Relaxed crystal structures

Y4MnS7 (Cm), relaxed in r2SCAN:
{"group": "Cm", "cell": {"a": 12.555, "b": 3.806, "c": 11.471, "beta": 105.21}, "sites": [["Y", "2a", 0, 0, 0], ["Y", "2a", 0.1178, 0, 0.4387], ["Y", "2a", 0.3072, 0, 0.2022], ["Y", "2a", 0.6929, 0, 0.7968], ["Mn", "2a", 0.8892, 0, 0.5844], ["S", "2a", 0.0368, 0, 0.7822], ["S", "2a", 0.2724, 0, 0.6525], ["S", "2a", 0.3394, 0, 0.9534], ["S", "2a", 0.5039, 0, 0.5166], ["S", "2a", 0.6602, 0, 0.0578], ["S", "2a", 0.7482, 0, 0.3667], ["S", "2a", 0.9641, 0, 0.2216]]}

MnCr2S4 (C2/m), relaxed in r2SCAN:
{"group": "C2/m", "cell": {"a": 12.034, "b": 3.506, "c": 6.003, "beta": 100.75}, "sites": [["Mn", "2a", 0, 0, 0], ["Cr", "4i", 0.2495, 0, 0.7478], ["S", "4i", 0.1391, 0, 0.3667], ["S", "4i", 0.3679, 0, 0.1202]]}

LiMnCr3S6 (C2), relaxed in r2SCAN:
{"group": "C2", "cell": {"a": 6.08, "b": 10.524, "c": 6.242, "beta": 109}, "sites": [["Mn", "2a", 0, 0, 0], ["Li", "2a", 0, 0.3316, 0], ["Cr", "2b", 0, 0.1659, 0.5], ["Cr", "2b", 0, 0.5001, 0.5], ["Cr", "2b", 0, 0.8337, 0.5], ["S", "4c", 0.7637, -0.0016, 0.2727], ["S", "4c", 0.7571, 0.3369, 0.2752], ["S", "4c", 0.7525, 0.6641, 0.2733]]}

MnCr2SeS3 (Cm), relaxed in r2SCAN:
{"group": "Cm", "cell": {"a": 12.089, "b": 3.547, "c": 6.18, "beta": 99.97}, "sites": [["Mn", "2a", 0, 0, 0], ["Cr", "2a", 0.2519, 0, 0.7705], ["Cr", "2a", 0.7585, 0, 0.2711], ["Se", "2a", 0.1361, 0, 0.3895], ["S", "2a", 0.8604, 0, 0.649], ["S", "2a", 0.3711, 0, 0.1291], ["S", "2a", 0.6398, 0, 0.9109]]}

MnCr3S5Br (Cm), relaxed in r2SCAN:
{"group": "Cm", "cell": {"a": 18.032, "b": 3.519, "c": 6.209, "beta": 106.81}, "sites": [["Mn", "2a", 0, 0, 0], ["Cr", "2a", 0.1635, 0, 0.4998], ["Cr", "2a", 0.4983, 0, 0.493], ["Cr", "2a", 0.8348, 0, 0.502], ["S", "2a", 0.9223, 0, 0.2698], ["S", "2a", 0.5824, 0, 0.2557], ["Br", "2a", 0.2526, 0, 0.2386], ["S", "2a", 0.0745, 0, 0.7202], ["S", "2a", 0.4112, 0, 0.7287], ["S", "2a", 0.7408, 0, 0.7009]]}

MnCr2TeS3 (Cm), relaxed in r2SCAN:
{"group": "Cm", "cell": {"a": 12.212, "b": 3.587, "c": 6.339, "beta": 98.1}, "sites": [["Mn", "2a", 0, 0, 0], ["Cr", "2a", 0.2576, 0, 0.8034], ["Cr", "2a", 0.766, 0, 0.293], ["Te", "2a", 0.1272, 0, 0.424], ["S", "2a", 0.8611, 0, 0.6687], ["S", "2a", 0.3769, 0, 0.1431], ["S", "2a", 0.6485, 0, 0.9483]]}

NaMnCr3S6 (C2), relaxed in HSE06:
{"group": "C2", "cell": {"a": 6.116, "b": 10.583, "c": 6.466, "beta": 108.33}, "sites": [["Mn", "2a", 0, 0, 0], ["Na", "2a", 0, 0.332, 0], ["Cr", "2b", 0, 0.1658, 0.5], ["Cr", "2b", 0, 0.4985, 0.5], ["Cr", "2b", 0, 0.8338, 0.5], ["S", "4c", 0.7726, 0.0002, 0.2848], ["S", "4c", 0.7559, 0.3373, 0.2865], ["S", "4c", 0.7582, 0.6602, 0.286]]}
